Relaxed structures from a DFT study of interstitial Cr at the 90° Shockley partial in Si (Fd-3m)

They can include metastable forms and reference structures, such as a clean host or a free molecule. Learned potentials proposed many of the starting structures, and made any amorphous part.

The defect in the dipole's cell (CrSi576, charge +1, net moment 5 μB), relaxed in r2SCAN:
577
Lattice="18.8433 -18.9121 -0.0004 21.0148 18.9121 -0.0003 0 0 15.3992" pbc="T T T"
Si 23.083 -12.992 0.046
Si 18.673 -12.201 0.043
Si 25.256 -12.16 0.036
Si 11.931 -9.845 0.036
Si 18.639 -9.841 -0.002
Si 14.171 -9.046 0.002
Si 9.706 -5.785 0.05
Si 30.723 5.802 0.048
Si 26.257 9.061 0.002
Si 21.786 9.854 -0.002
Si 28.495 9.862 0.035
Si 15.171 12.168 0.036
Si 21.754 12.214 0.043
Si 17.344 13.002 0.046
Si 21.008 -16.151 0.107
Si 16.56 -15.346 0.097
Si 16.458 -12.987 0.052
Si 7.475 -6.651 0.055
Si 9.694 -3.369 0.07
Si 31.787 -2.899 0.123
Si 5.066 -2.746 0.113
Si 35.364 2.76 0.111
Si 8.647 2.898 0.129
Si 30.735 3.386 0.071
Si 4.341 3.568 0.105
Si 32.953 6.669 0.055
Si 23.969 13.002 0.052
Si 17.245 15.354 0.103
Si 23.87 15.362 0.097
Si 19.42 16.163 0.106
Si 37.948 -0.392 0.197
Si 2.481 0.404 0.199
Si 4.738 -0.391 0.266
Si 35.691 0.404 0.261
Si 31.372 -0.616 0.509
Si 9.089 0.619 0.535
Si 29.097 -0.664 1.34
Si 11.359 0.629 1.423
Si 15.739 -0.396 1.685
Si 22.409 -0.389 1.745
Si 17.999 0.396 1.744
Si 24.67 0.413 1.675
Si 26.369 -5.929 1.839
Si 26.428 -3.59 1.796
Si 13.146 -3.472 1.822
Si 19.897 -3.543 1.82
Si 28.648 -2.923 1.78
Si 15.447 -2.741 1.815
Si 22.133 -2.738 1.808
Si 18.283 2.745 1.81
Si 24.975 2.753 1.814
Si 11.776 2.91 1.782
Si 27.273 3.485 1.818
Si 13.99 3.596 1.798
Si 20.518 3.552 1.82
Si 14.054 5.933 1.839
Si 15.295 -9.836 1.931
Si 21.946 -9.845 1.916
Si 28.521 -9.798 1.862
Si 17.527 -9.054 1.918
Si 24.143 -9.041 1.904
Si 30.74 -6.788 1.859
Si 17.558 -6.691 1.874
Si 24.163 -6.697 1.861
Si 13.085 -5.852 1.879
Si 19.791 -5.901 1.863
Si 20.629 5.911 1.864
Si 27.344 5.867 1.877
Si 16.259 6.704 1.862
Si 22.862 6.704 1.873
Si 9.686 6.798 1.858
Si 16.282 9.047 1.905
Si 22.898 9.067 1.918
Si 11.904 9.807 1.863
Si 18.478 9.855 1.917
Si 25.129 9.853 1.929
Si 17.697 -16.141 2.03
Si 19.894 -15.348 2.024
Si 13.095 -13.012 1.985
Si 19.787 -12.993 1.974
Si 15.322 -12.206 1.971
Si 21.984 -12.199 1.964
Si 10.816 -9.022 1.961
Si 10.827 -6.617 1.962
Si 32.919 -5.984 1.968
Si 6.318 -5.883 1.985
Si 32.862 -3.652 2.042
Si 6.244 -3.511 2.024
Si 34.99 -2.759 2.038
Si 8.465 -2.647 2.031
Si 31.968 2.664 2.028
Si 5.439 2.769 2.04
Si 34.189 3.528 2.023
Si 7.567 3.66 2.041
Si 7.508 5.992 1.967
Si 29.601 6.634 1.961
Si 29.611 9.039 1.961
Si 18.443 12.209 1.964
Si 25.106 12.223 1.97
Si 20.639 13.005 1.974
Si 20.535 15.36 2.023
Si 22.731 16.154 2.03
Si 1.411 -0.398 2.118
Si 39.017 0.411 2.116
Si 34.627 -0.412 2.21
Si 5.805 0.422 2.214
Si 8.085 -0.31 2.394
Si 32.348 0.327 2.379
Si 28.117 0.265 3.306
Si 12.373 -0.304 3.417
Si 25.738 -0.425 3.558
Si 14.666 0.406 3.587
Si 29.653 -3.747 3.738
Si 16.548 -3.539 3.746
Si 23.194 -3.538 3.736
Si 18.809 -2.753 3.74
Si 25.42 -2.76 3.722
Si 12.024 -2.645 3.74
Si 19.07 -0.401 3.676
Si 21.322 0.413 3.665
Si 14.997 2.749 3.715
Si 28.434 2.668 3.718
Si 21.602 2.762 3.744
Si 17.219 3.54 3.739
Si 23.864 3.553 3.736
Si 10.773 3.758 3.733
Si 18.638 -9.842 3.848
Si 25.226 -9.825 3.834
Si 20.853 -9.051 3.836
Si 27.423 -9.051 3.789
Si 14.198 -6.665 3.808
Si 20.881 -6.693 3.793
Si 27.425 -6.73 3.769
Si 29.645 -6.053 3.773
Si 16.452 -5.902 3.793
Si 23.097 -5.894 3.781
Si 17.324 5.896 3.782
Si 23.968 5.916 3.795
Si 10.78 6.062 3.77
Si 12.999 6.738 3.769
Si 19.537 6.701 3.793
Si 26.219 6.686 3.796
Si 13.003 9.058 3.789
Si 19.571 9.06 3.836
Si 26.255 9.067 3.85
Si 15.199 9.833 3.835
Si 21.786 9.853 3.848
Si 16.559 -15.347 3.947
Si 16.457 -12.988 3.902
Si 23.083 -12.992 3.895
Si 18.672 -12.202 3.892
Si 25.256 -12.159 3.886
Si 11.932 -9.844 3.885
Si 14.171 -9.046 3.852
Si 7.475 -6.651 3.904
Si 9.707 -5.785 3.899
Si 9.695 -3.369 3.919
Si 30.754 3.39 3.927
Si 30.725 5.805 3.897
Si 32.956 6.67 3.905
Si 28.496 9.863 3.884
Si 15.171 12.167 3.886
Si 21.754 12.213 3.892
Si 17.343 13.001 3.895
Si 23.969 13.001 3.902
Si 23.87 15.361 3.947
Si 21.008 -16.151 3.957
Si 31.778 -2.883 3.977
Si 5.067 -2.747 3.962
Si 37.947 -0.392 4.048
Si 2.481 0.404 4.049
Si 35.363 2.76 3.962
Si 8.647 2.897 3.978
Si 4.341 3.568 3.954
Si 17.245 15.354 3.953
Si 19.42 16.163 3.956
Si 4.738 -0.391 4.115
Si 35.69 0.404 4.112
Si 31.343 -0.599 4.367
Si 9.089 0.619 4.384
Si 29.076 -0.629 5.268
Si 11.359 0.628 5.272
Cr 26.953 1.094 5.318
Si 15.741 -0.395 5.536
Si 28.644 -2.905 5.638
Si 22.336 -0.416 5.599
Si 18.002 0.397 5.598
Si 24.572 0.376 5.553
Si 11.776 2.91 5.632
Si 13.99 3.595 5.648
Si 28.521 -9.799 5.711
Si 30.741 -6.791 5.707
Si 17.555 -6.695 5.724
Si 24.163 -6.696 5.713
Si 13.087 -5.851 5.729
Si 19.788 -5.909 5.714
Si 26.369 -5.931 5.691
Si 19.884 -3.552 5.672
Si 26.432 -3.592 5.655
Si 13.148 -3.471 5.673
Si 22.123 -2.764 5.662
Si 15.449 -2.74 5.665
Si 18.284 2.745 5.66
Si 24.943 2.77 5.671
Si 20.519 3.554 5.673
Si 27.316 3.563 5.705
Si 14.053 5.933 5.689
Si 20.629 5.912 5.714
Si 27.343 5.927 5.728
Si 16.259 6.703 5.712
Si 22.861 6.704 5.725
Si 9.686 6.797 5.707
Si 11.905 9.805 5.711
Si 13.095 -13.013 5.836
Si 19.787 -12.993 5.824
Si 15.321 -12.207 5.821
Si 21.984 -12.199 5.814
Si 15.294 -9.837 5.781
Si 21.946 -9.845 5.767
Si 17.526 -9.056 5.768
Si 10.82 -9.018 5.812
Si 24.143 -9.04 5.755
Si 10.829 -6.615 5.812
Si 32.918 -5.982 5.815
Si 6.319 -5.884 5.835
Si 7.508 5.992 5.817
Si 29.615 6.644 5.813
Si 16.282 9.046 5.755
Si 29.614 9.048 5.812
Si 22.898 9.067 5.768
Si 18.477 9.854 5.766
Si 25.129 9.851 5.781
Si 18.442 12.208 5.814
Si 25.107 12.222 5.821
Si 20.639 13.004 5.823
Si 17.697 -16.141 5.88
Si 19.894 -15.348 5.873
Si 32.86 -3.65 5.888
Si 6.245 -3.512 5.874
Si 34.99 -2.759 5.888
Si 8.466 -2.647 5.881
Si 31.971 2.663 5.889
Si 5.439 2.769 5.89
Si 34.19 3.528 5.875
Si 7.567 3.66 5.891
Si 20.535 15.36 5.873
Si 22.732 16.154 5.88
Si 1.411 -0.398 5.967
Si 39.017 0.411 5.966
Si 34.623 -0.413 6.059
Si 5.806 0.422 6.064
Si 8.086 -0.31 6.244
Si 32.341 0.324 6.236
Si 12.373 -0.304 7.267
Si 28.093 0.305 7.362
Si 14.666 0.406 7.436
Si 19.07 -0.401 7.532
Si 25.735 -0.399 7.455
Si 21.322 0.413 7.545
Si 27.422 -9.052 7.639
Si 20.882 -6.692 7.644
Si 27.426 -6.732 7.62
Si 29.646 -6.057 7.62
Si 16.452 -5.901 7.644
Si 23.098 -5.891 7.633
Si 29.657 -3.752 7.585
Si 16.549 -3.539 7.597
Si 23.197 -3.535 7.594
Si 18.81 -2.753 7.595
Si 25.421 -2.745 7.567
Si 12.025 -2.645 7.59
Si 14.997 2.749 7.565
Si 28.429 2.678 7.625
Si 21.603 2.763 7.595
Si 17.219 3.54 7.589
Si 23.866 3.552 7.617
Si 10.773 3.758 7.583
Si 17.324 5.896 7.631
Si 23.969 5.917 7.644
Si 10.78 6.063 7.62
Si 12.999 6.738 7.618
Si 19.538 6.701 7.644
Si 13.003 9.058 7.638
Si 23.083 -12.992 7.745
Si 18.673 -12.201 7.743
Si 25.256 -12.159 7.735
Si 11.933 -9.842 7.737
Si 18.638 -9.842 7.698
Si 25.226 -9.826 7.684
Si 14.172 -9.045 7.702
Si 20.853 -9.05 7.687
Si 14.198 -6.665 7.659
Si 9.707 -5.784 7.75
Si 26.221 6.688 7.672
Si 19.571 9.059 7.686
Si 26.256 9.069 7.704
Si 15.199 9.834 7.684
Si 21.786 9.853 7.698
Si 28.497 9.864 7.737
Si 15.171 12.168 7.734
Si 21.754 12.213 7.742
Si 17.343 13.001 7.745
Si 21.008 -16.151 7.806
Si 16.559 -15.347 7.797
Si 16.458 -12.988 7.752
Si 7.476 -6.65 7.755
Si 9.695 -3.369 7.77
Si 31.783 -2.891 7.828
Si 5.067 -2.747 7.812
Si 35.364 2.759 7.814
Si 8.647 2.897 7.828
Si 30.756 3.396 7.781
Si 4.341 3.568 7.804
Si 30.727 5.809 7.755
Si 32.957 6.672 7.756
Si 23.969 13.001 7.751
Si 17.244 15.353 7.803
Si 23.871 15.36 7.796
Si 19.42 16.162 7.806
Si 37.946 -0.393 7.896
Si 2.482 0.404 7.898
Si 4.739 -0.391 7.964
Si 35.688 0.403 7.961
Si 31.351 -0.612 8.231
Si 9.089 0.619 8.234
Si 11.359 0.629 9.122
Si 29.102 -0.65 9.184
Si 15.739 -0.396 9.387
Si 24.666 0.416 9.398
Si 26.368 -5.928 9.539
Si 26.427 -3.589 9.503
Si 13.147 -3.472 9.523
Si 19.898 -3.542 9.524
Si 28.647 -2.927 9.489
Si 15.447 -2.741 9.516
Si 22.134 -2.736 9.514
Si 22.407 -0.388 9.455
Si 18 0.397 9.451
Si 18.283 2.745 9.511
Si 24.977 2.756 9.527
Si 11.776 2.91 9.482
Si 27.274 3.497 9.54
Si 13.99 3.595 9.498
Si 20.519 3.553 9.525
Si 14.054 5.933 9.538
Si 15.296 -9.836 9.632
Si 21.946 -9.845 9.617
Si 28.521 -9.799 9.561
Si 17.528 -9.053 9.618
Si 24.143 -9.041 9.605
Si 30.741 -6.79 9.558
Si 17.559 -6.691 9.574
Si 24.163 -6.697 9.563
Si 13.085 -5.852 9.58
Si 19.792 -5.901 9.565
Si 20.63 5.912 9.564
Si 27.343 5.875 9.587
Si 16.259 6.703 9.561
Si 22.862 6.704 9.576
Si 9.686 6.797 9.557
Si 16.283 9.046 9.603
Si 22.898 9.067 9.617
Si 11.905 9.806 9.561
Si 18.478 9.854 9.616
Si 25.129 9.853 9.634
Si 17.697 -16.141 9.73
Si 19.894 -15.348 9.723
Si 13.096 -13.012 9.687
Si 19.787 -12.993 9.673
Si 15.322 -12.206 9.671
Si 21.985 -12.199 9.664
Si 10.817 -9.02 9.663
Si 10.828 -6.616 9.663
Si 32.919 -5.985 9.666
Si 6.318 -5.883 9.686
Si 32.862 -3.654 9.741
Si 6.244 -3.511 9.724
Si 34.99 -2.76 9.738
Si 8.465 -2.647 9.731
Si 31.973 2.662 9.741
Si 5.438 2.769 9.739
Si 34.191 3.528 9.727
Si 7.567 3.66 9.741
Si 7.508 5.992 9.666
Si 29.601 6.638 9.666
Si 29.612 9.041 9.663
Si 18.443 12.208 9.663
Si 25.106 12.223 9.671
Si 20.64 13.004 9.673
Si 20.535 15.36 9.722
Si 22.732 16.154 9.729
Si 1.411 -0.398 9.816
Si 39.018 0.411 9.814
Si 34.627 -0.413 9.911
Si 5.805 0.422 9.914
Si 8.085 -0.31 10.094
Si 32.349 0.323 10.091
Si 12.371 -0.303 11.117
Si 28.04 0.32 11.131
Si 25.75 -0.399 11.289
Si 14.665 0.406 11.287
Si 29.657 -3.759 11.441
Si 16.549 -3.538 11.447
Si 23.2 -3.532 11.441
Si 18.811 -2.75 11.444
Si 25.421 -2.741 11.419
Si 12.023 -2.645 11.44
Si 19.078 -0.4 11.38
Si 21.332 0.411 11.383
Si 14.996 2.749 11.415
Si 28.407 2.66 11.447
Si 21.607 2.761 11.445
Si 17.218 3.54 11.439
Si 10.773 3.758 11.432
Si 18.639 -9.841 11.548
Si 25.226 -9.827 11.534
Si 27.422 -9.051 11.488
Si 20.854 -9.049 11.536
Si 14.198 -6.665 11.509
Si 20.884 -6.691 11.494
Si 27.425 -6.731 11.469
Si 29.646 -6.062 11.473
Si 16.452 -5.901 11.494
Si 23.098 -5.889 11.483
Si 23.867 3.554 11.453
Si 17.324 5.896 11.482
Si 23.971 5.916 11.496
Si 10.78 6.063 11.47
Si 12.999 6.738 11.467
Si 19.538 6.701 11.494
Si 26.225 6.684 11.514
Si 13.004 9.058 11.488
Si 19.572 9.059 11.536
Si 15.2 9.832 11.533
Si 21.786 9.853 11.548
Si 16.561 -15.346 11.647
Si 16.459 -12.987 11.602
Si 23.083 -12.992 11.595
Si 18.674 -12.2 11.592
Si 25.256 -12.16 11.585
Si 11.932 -9.844 11.586
Si 14.171 -9.045 11.552
Si 7.475 -6.65 11.605
Si 9.706 -5.784 11.599
Si 9.695 -3.368 11.62
Si 30.736 3.386 11.624
Si 30.723 5.802 11.601
Si 32.953 6.669 11.606
Si 26.256 9.064 11.554
Si 28.495 9.863 11.587
Si 15.173 12.165 11.584
Si 21.754 12.213 11.592
Si 17.344 13.001 11.595
Si 23.969 13.002 11.602
Si 23.87 15.361 11.647
Si 21.008 -16.151 11.656
Si 31.781 -2.89 11.677
Si 5.066 -2.746 11.662
Si 37.95 -0.392 11.745
Si 2.481 0.404 11.748
Si 35.365 2.76 11.664
Si 8.647 2.898 11.678
Si 4.341 3.568 11.654
Si 17.247 15.353 11.652
Si 19.421 16.163 11.655
Si 4.738 -0.391 11.814
Si 35.695 0.405 11.81
Si 31.339 -0.611 12.076
Si 9.088 0.62 12.084
Si 29.07 -0.622 12.968
Si 11.358 0.629 12.972
Si 15.741 -0.396 13.236
Si 24.671 0.408 13.235
Si 26.433 -3.588 13.35
Si 28.648 -2.902 13.333
Si 22.411 -0.387 13.298
Si 18.002 0.396 13.298
Si 11.775 2.91 13.331
Si 13.99 3.596 13.348
Si 28.521 -9.798 13.411
Si 30.743 -6.795 13.407
Si 17.559 -6.691 13.424
Si 24.164 -6.695 13.412
Si 13.085 -5.852 13.429
Si 19.792 -5.901 13.413
Si 26.37 -5.926 13.389
Si 13.147 -3.472 13.372
Si 19.898 -3.542 13.372
Si 15.447 -2.741 13.365
Si 22.133 -2.736 13.361
Si 18.284 2.745 13.36
Si 24.975 2.752 13.367
Si 27.275 3.487 13.376
Si 20.52 3.552 13.373
Si 14.053 5.934 13.389
Si 20.63 5.911 13.414
Si 27.342 5.868 13.431
Si 16.259 6.704 13.412
Si 22.863 6.704 13.425
Si 9.686 6.797 13.407
Si 11.906 9.803 13.411
Si 13.095 -13.012 13.536
Si 19.788 -12.993 13.523
Si 15.322 -12.206 13.521
Si 21.985 -12.199 13.514
Si 15.296 -9.836 13.481
Si 21.947 -9.845 13.466
Si 17.527 -9.053 13.468
Si 10.816 -9.021 13.512
Si 24.143 -9.039 13.454
Si 10.827 -6.617 13.512
Si 32.921 -5.987 13.514
Si 6.318 -5.883 13.535
Si 7.508 5.991 13.516
Si 29.599 6.635 13.512
Si 16.282 9.047 13.454
Si 29.611 9.039 13.511
Si 22.899 9.067 13.468
Si 18.478 9.854 13.466
Si 25.13 9.852 13.482
Si 18.443 12.208 13.514
Si 25.106 12.223 13.521
Si 20.64 13.005 13.523
Si 17.698 -16.141 13.58
Si 19.895 -15.348 13.573
Si 32.866 -3.657 13.585
Si 6.244 -3.511 13.574
Si 34.992 -2.76 13.586
Si 8.465 -2.647 13.581
Si 31.966 2.664 13.583
Si 5.438 2.769 13.589
Si 34.187 3.528 13.574
Si 7.567 3.66 13.591
Si 20.535 15.36 13.572
Si 22.731 16.154 13.58
Si 1.411 -0.398 13.667
Si 39.018 0.412 13.665
Si 34.631 -0.412 13.756
Si 5.804 0.423 13.763
Si 8.084 -0.31 13.944
Si 32.355 0.326 13.925
Si 28.04 0.323 14.946
Si 12.371 -0.304 14.966
Si 25.751 -0.398 15.131
Si 14.664 0.406 15.135
Si 19.079 -0.4 15.228
Si 21.334 0.41 15.227
Si 27.422 -9.051 15.338
Si 20.883 -6.691 15.342
Si 27.426 -6.731 15.318
Si 29.647 -6.061 15.319
Si 16.452 -5.901 15.343
Si 23.098 -5.889 15.331
Si 29.658 -3.757 15.277
Si 16.549 -3.539 15.296
Si 23.2 -3.532 15.287
Si 18.81 -2.751 15.292
Si 25.421 -2.741 15.264
Si 12.023 -2.645 15.289
Si 14.996 2.749 15.264
Si 28.407 2.66 15.289
Si 21.608 2.761 15.293
Si 17.218 3.54 15.288
Si 23.869 3.552 15.296
Si 10.773 3.758 15.282
Si 17.324 5.897 15.331
Si 23.972 5.914 15.344
Si 10.78 6.063 15.32
Si 12.999 6.739 15.319
Si 19.538 6.701 15.343
Si 13.003 9.059 15.34
Si 25.226 -9.826 15.384
Si 20.854 -9.049 15.386
Si 14.198 -6.665 15.358
Si 26.226 6.68 15.358
Si 19.572 9.059 15.386
Si 15.199 9.835 15.384
